Relaxed structures: Ibam SiSe2(100) on P42/m La2Pd2O5(110)

1 cell of SiSe2(100) on 1 of La2Pd2O5(110), with [001] along [001]; the film is strained by −2.1% and −4.1% in the plane and +2.2% along its normal. The learned potential PET-MAD placed the film on the substrate, for up to three pairs of terminations. DFT then relaxed up to 6 Å on each side of the interface, with the rest of the substrate held and the rest of the film rigid, and the same atoms of each slab alone.

The interface (20 La, 50 O, 20 Pd, 24 Se and 12 Si atoms), relaxed in r2SCAN+rVV10:
126
Lattice="5.6108 0 0 0 9.4439 0 0 0 56" pbc="T T F"
La 5.61 5.403 6.915
O 1.379 3.662 7.527
O 4.235 3.664 7.525
Pd 2.806 5.02 8.02
O 1.386 6.418 8.424
O 4.229 6.42 8.421
La 2.805 1.714 8.757
Pd 0 3.331 9.012
O 1.459 0.063 9.435
O 4.153 0.066 9.44
Pd 5.61 6.051 9.903
La 2.808 7.794 10.072
O 1.374 2.885 10.418
O 4.239 2.888 10.417
Pd 2.805 4.304 10.785
La 0.002 0.679 11.082
O 1.433 5.707 11.286
O 4.176 5.708 11.286
O 1.452 8.47 12.283
O 4.162 8.474 12.283
La 5.61 3.951 12.407
Pd 2.805 0.453 12.784
O 1.36 1.863 13.168
O 4.251 1.863 13.168
La 2.805 6.471 13.394
Pd 0 8.094 13.681
O 1.403 4.722 14.134
O 4.208 4.722 14.134
Pd 0 1.349 14.587
La 2.805 2.973 14.874
O 1.36 7.581 15.1
O 4.251 7.581 15.1
Pd 2.805 8.991 15.483
La 0 5.462 15.882
O 1.445 0.966 15.997
O 4.165 0.966 15.997
O 1.445 3.756 16.993
O 4.165 3.756 16.993
La 0 8.704 17.107
Pd 2.805 5.175 17.506
O 1.36 6.585 17.89
O 4.251 6.585 17.89
La 2.805 1.748 18.116
Pd 0 3.372 18.403
O 1.403 0 18.856
O 4.208 0 18.856
Pd 0 6.072 19.309
La 2.805 7.695 19.596
O 1.36 2.859 19.822
O 4.251 2.859 19.822
Pd 2.805 4.269 20.205
La 0 0.74 20.604
O 1.445 5.688 20.719
O 4.165 5.688 20.719
O 1.445 8.478 21.715
O 4.165 8.478 21.715
La 0 3.982 21.829
Pd 2.805 0.453 22.228
O 1.36 1.863 22.612
O 4.251 1.863 22.612
La 2.805 6.471 22.838
Pd 0 8.094 23.125
O 1.403 4.722 23.578
O 4.208 4.722 23.578
Pd 0 1.349 24.031
La 2.805 2.973 24.318
O 1.36 7.581 24.544
O 4.251 7.581 24.544
Pd 2.805 8.991 24.927
La 0 5.493 25.304
O 1.453 0.976 25.435
O 4.157 0.976 25.434
O 1.439 3.745 26.434
O 4.17 3.745 26.434
La 5.61 8.759 26.61
Pd 2.805 5.147 26.939
O 1.372 6.567 27.301
O 4.237 6.567 27.301
La 2.805 1.662 27.623
Pd 5.61 3.41 27.827
O 1.46 9.376 28.264
O 4.149 9.376 28.264
Pd 5.61 6.105 28.707
La 2.804 7.719 28.944
O 1.373 3.022 29.296
O 4.236 3.022 29.296
Pd 2.804 4.42 29.664
O 1.376 5.752 30.184
O 4.233 5.751 30.183
La 5.61 4 30.892
Se 2.794 1.133 31.132
Se 5.599 8.112 31.433
Si 1.392 0.047 32.547
Si 4.194 0.046 32.548
Se 5.598 1.482 33.661
Se 2.792 8.379 33.961
Se 2.786 3.493 34.183
Se 5.592 5.905 34.163
Si 1.382 4.707 35.503
Si 4.19 4.708 35.503
Se 5.591 3.523 36.827
Se 2.786 5.893 36.829
Se 2.784 1.179 37.248
Se 5.591 8.247 37.246
Si 1.383 9.431 38.572
Si 4.187 9.434 38.572
Se 5.591 1.171 39.9
Se 2.785 8.245 39.898
Se 2.786 3.525 40.317
Se 5.589 5.901 40.319
Si 1.382 4.712 41.643
Si 4.189 4.71 41.643
Se 5.591 3.523 42.969
Se 2.786 5.893 42.971
Se 2.784 1.179 43.389
Se 5.591 8.247 43.388
Si 1.382 9.433 44.706
Si 4.186 9.434 44.706
Se 5.589 1.202 46.011
Se 2.784 8.221 46.011
Se 2.787 3.468 46.571
Se 5.59 5.935 46.566
Si 1.382 4.704 47.852
Si 4.188 4.706 47.854
Se 5.59 3.465 49.131
Se 2.782 5.945 49.131

The strained slab of Ibam SiSe2(100) alone (24 Se and 12 Si atoms), relaxed in r2SCAN+rVV10:
36
Lattice="5.6108 0 0 0 9.4439 0 0 0 32" pbc="T T F"
Se 2.778 1.216 6.984
Se 5.586 8.179 6.974
Si 1.378 9.414 8.257
Si 4.183 9.415 8.255
Se 5.586 1.197 9.546
Se 2.782 8.174 9.533
Se 2.78 3.488 10.098
Se 5.586 5.914 10.101
Si 1.378 4.7 11.405
Si 4.182 4.701 11.404
Se 5.585 3.514 12.722
Se 2.78 5.885 12.724
Se 2.778 1.17 13.142
Se 5.586 8.238 13.14
Si 1.378 9.423 14.467
Si 4.182 9.425 14.466
Se 5.586 1.163 15.794
Se 2.78 8.236 15.793
Se 2.78 3.516 16.211
Se 5.584 5.892 16.213
Si 1.376 4.703 17.537
Si 4.183 4.701 17.538
Se 5.585 3.514 18.864
Se 2.78 5.885 18.865
Se 2.778 1.17 19.284
Se 5.586 8.238 19.282
Si 1.377 9.425 20.601
Si 4.181 9.425 20.6
Se 5.583 1.193 21.906
Se 2.779 8.213 21.906
Se 2.782 3.46 22.465
Se 5.585 5.926 22.461
Si 1.377 4.696 23.747
Si 4.183 4.697 23.749
Se 5.585 3.456 25.026
Se 2.777 5.937 25.025

The interface (20 La, 50 O, 20 Pd, 24 Se and 12 Si atoms), relaxed in r2SCAN+rVV10:
126
Lattice="5.6108 0 0 0 9.4439 0 0 0 56" pbc="T T F"
O 1.453 3.623 7.024
O 4.158 3.625 7.025
La 5.61 8.304 7.179
Pd 2.804 5.053 7.418
O 1.409 6.567 7.803
O 4.201 6.567 7.799
La 2.806 1.966 8.053
Pd 0 3.375 8.355
O 1.38 9.398 8.552
O 4.235 9.397 8.561
Pd 5.609 6.077 9.203
La 2.805 7.661 9.514
O 1.378 2.851 9.806
O 4.235 2.854 9.806
Pd 2.804 4.278 10.185
La 0.001 0.751 10.475
O 1.435 5.715 10.624
O 4.174 5.717 10.623
O 1.434 8.496 11.594
O 4.178 8.498 11.595
La -0.001 3.983 11.742
Pd 2.805 0.453 12.121
O 1.36 1.863 12.505
O 4.251 1.863 12.505
La 2.805 6.471 12.731
Pd 0 8.094 13.018
O 1.403 4.722 13.471
O 4.208 4.722 13.471
Pd 0 1.349 13.924
La 2.805 2.973 14.211
O 1.36 7.581 14.437
O 4.251 7.581 14.437
Pd 2.805 8.991 14.82
La 0 5.462 15.22
O 1.445 0.966 15.334
O 4.165 0.966 15.334
O 1.445 3.756 16.33
O 4.165 3.756 16.33
La 0 8.704 16.444
Pd 2.805 5.175 16.843
O 1.36 6.585 17.227
O 4.251 6.585 17.227
La 2.805 1.748 17.453
Pd 0 3.372 17.74
O 1.403 0 18.193
O 4.208 0 18.193
Pd 0 6.072 18.646
La 2.805 7.695 18.933
O 1.36 2.859 19.159
O 4.251 2.859 19.159
Pd 2.805 4.269 19.542
La 0 0.74 19.942
O 1.445 5.688 20.056
O 4.165 5.688 20.056
O 1.445 8.478 21.052
O 4.165 8.478 21.052
La 0 3.982 21.166
Pd 2.805 0.453 21.565
O 1.36 1.863 21.949
O 4.251 1.863 21.949
La 2.805 6.471 22.175
Pd 0 8.094 22.462
O 1.403 4.722 22.915
O 4.208 4.722 22.915
Pd 0 1.349 23.368
La 2.805 2.973 23.655
O 1.36 7.581 23.881
O 4.251 7.581 23.881
Pd 2.805 8.991 24.264
La 0 5.473 24.654
O 1.437 0.951 24.789
O 4.173 0.951 24.789
O 1.443 3.751 25.759
O 4.166 3.752 25.758
La 5.61 8.706 25.942
Pd 2.805 5.184 26.229
O 1.376 6.611 26.6
O 4.233 6.611 26.6
La 2.804 1.789 26.876
Pd 5.61 3.406 27.177
O 1.375 0.061 27.783
O 4.233 0.061 27.783
Pd 5.61 6.077 28.032
La 2.804 7.541 28.337
O 1.409 2.896 28.561
O 4.2 2.896 28.561
Pd 2.804 4.376 28.992
La 5.609 1.167 29.217
O 1.469 5.826 29.379
O 4.14 5.825 29.379
Se 2.802 0.473 31.075
Se 5.607 7.351 31.08
Si 1.369 8.65 32.375
Si 4.235 8.649 32.375
Se 5.607 0.6 33.544
Se 2.801 7.499 33.705
Se 2.8 2.825 34.042
Se 5.605 5.211 34.03
Si 1.396 4.024 35.362
Si 4.204 4.024 35.361
Se 5.605 2.837 36.688
Se 2.8 5.207 36.689
Se 2.798 0.492 37.108
Se 5.605 7.56 37.106
Si 1.397 8.745 38.432
Si 4.201 8.747 38.432
Se 5.605 0.485 39.76
Se 2.799 7.559 39.759
Se 2.8 2.838 40.177
Se 5.603 5.214 40.179
Si 1.396 4.025 41.503
Si 4.203 4.023 41.503
Se 5.605 2.837 42.83
Se 2.8 5.207 42.831
Se 2.798 0.492 43.25
Se 5.605 7.56 43.248
Si 1.396 8.747 44.567
Si 4.2 8.747 44.566
Se 5.603 0.515 45.872
Se 2.798 7.535 45.872
Se 2.801 2.782 46.431
Se 5.605 5.248 46.427
Si 1.396 4.018 47.712
Si 4.202 4.019 47.715
Se 5.604 2.778 48.991
Se 2.796 5.259 48.991
